Relaxed crystal structures

Cu6I5Cl (P3m1), relaxed in r2SCAN+rVV10:
{"group": "P3m1", "cell": {"a": 4.056, "c": 21.023}, "sites": [["Cu", "1a", 0, 0, 0], ["Cu", "1a", 0, 0, 0.3116], ["Cu", "1a", 0, 0, 0.6562], ["Cu", "1b", "1/3", "2/3", 0.0625], ["Cu", "1b", "1/3", "2/3", 0.3778], ["Cu", "1c", "2/3", "1/3", 0.7187], ["I", "1a", 0, 0, 0.1225], ["I", "1a", 0, 0, 0.4348], ["I", "1a", 0, 0, 0.7786], ["I", "1b", "1/3", "2/3", 0.9398], ["I", "1c", "2/3", "1/3", 0.5959], ["Cl", "1b", "1/3", "2/3", 0.269]]}

Zn2ICl (P3m1), relaxed in r2SCAN+rVV10:
{"group": "P3m1", "cell": {"a": 3.874, "c": 8.35}, "sites": [["Cl", "1b", "1/3", "2/3", 0], ["Zn", "1a", 0, 0, 0.1406], ["Zn", "1a", 0, 0, 0.4203], ["I", "1c", "2/3", "1/3", 0.6061]]}

Hg2ICl (P3m1), relaxed in r2SCAN+rVV10:
{"group": "P3m1", "cell": {"a": 4.094, "c": 8.853}, "sites": [["Cl", "1b", "1/3", "2/3", 0], ["Hg", "1a", 0, 0, 0.1587], ["Hg", "1a", 0, 0, 0.4535], ["I", "1c", "2/3", "1/3", 0.6516]]}

Cd2ICl (P3m1), relaxed in r2SCAN+rVV10:
{"group": "P3m1", "cell": {"a": 4.072, "c": 8.896}, "sites": [["Cl", "1b", "1/3", "2/3", 0], ["Cd", "1a", 0, 0, 0.1483], ["Cd", "1a", 0, 0, 0.4464], ["I", "1c", "2/3", "1/3", 0.6421]]}

Cd4I5Cl (P3m1), relaxed in r2SCAN+rVV10:
{"group": "P3m1", "cell": {"a": 4.194, "c": 22.608}, "sites": [["I", "1b", "1/3", "2/3", 0], ["Cd", "1a", 0, 0, 0.075], ["Cd", "1a", 0, 0, 0.1924], ["I", "1c", "2/3", "1/3", 0.267], ["I", "1b", "1/3", "2/3", 0.4208], ["Cd", "1a", 0, 0, 0.4982], ["I", "1c", "2/3", "1/3", 0.575], ["Cl", "1b", "1/3", "2/3", 0.7132], ["Cd", "1a", 0, 0, 0.7698], ["I", "1c", "2/3", "1/3", 0.846]]}

Hg6I5Cl (P3m1), relaxed in r2SCAN+rVV10:
{"group": "P3m1", "cell": {"a": 4.224, "c": 27.515}, "sites": [["Cl", "1b", "1/3", "2/3", 0], ["Hg", "1a", 0, 0, 0.0466], ["Hg", "1a", 0, 0, 0.1417], ["I", "1c", "2/3", "1/3", 0.2034], ["I", "1b", "1/3", "2/3", 0.3272], ["Hg", "1a", 0, 0, 0.3898], ["Hg", "1a", 0, 0, 0.4849], ["I", "1c", "2/3", "1/3", 0.5467], ["I", "1b", "1/3", "2/3", 0.6707], ["Hg", "1a", 0, 0, 0.7333], ["Hg", "1a", 0, 0, 0.8284], ["I", "1c", "2/3", "1/3", 0.89]]}

Cd4I7Cl (P3m1), relaxed in r2SCAN+rVV10:
{"group": "P3m1", "cell": {"a": 4.206, "c": 26.95}, "sites": [["Cl", "1b", "1/3", "2/3", 0], ["Cd", "1a", 0, 0, 0.0472], ["I", "1c", "2/3", "1/3", 0.111], ["I", "1b", "1/3", "2/3", 0.2398], ["Cd", "1a", 0, 0, 0.3045], ["I", "1c", "2/3", "1/3", 0.3688], ["I", "1b", "1/3", "2/3", 0.4976], ["Cd", "1a", 0, 0, 0.5622], ["I", "1c", "2/3", "1/3", 0.6266], ["I", "1b", "1/3", "2/3", 0.7553], ["Cd", "1a", 0, 0, 0.82], ["I", "1c", "2/3", "1/3", 0.8842]]}
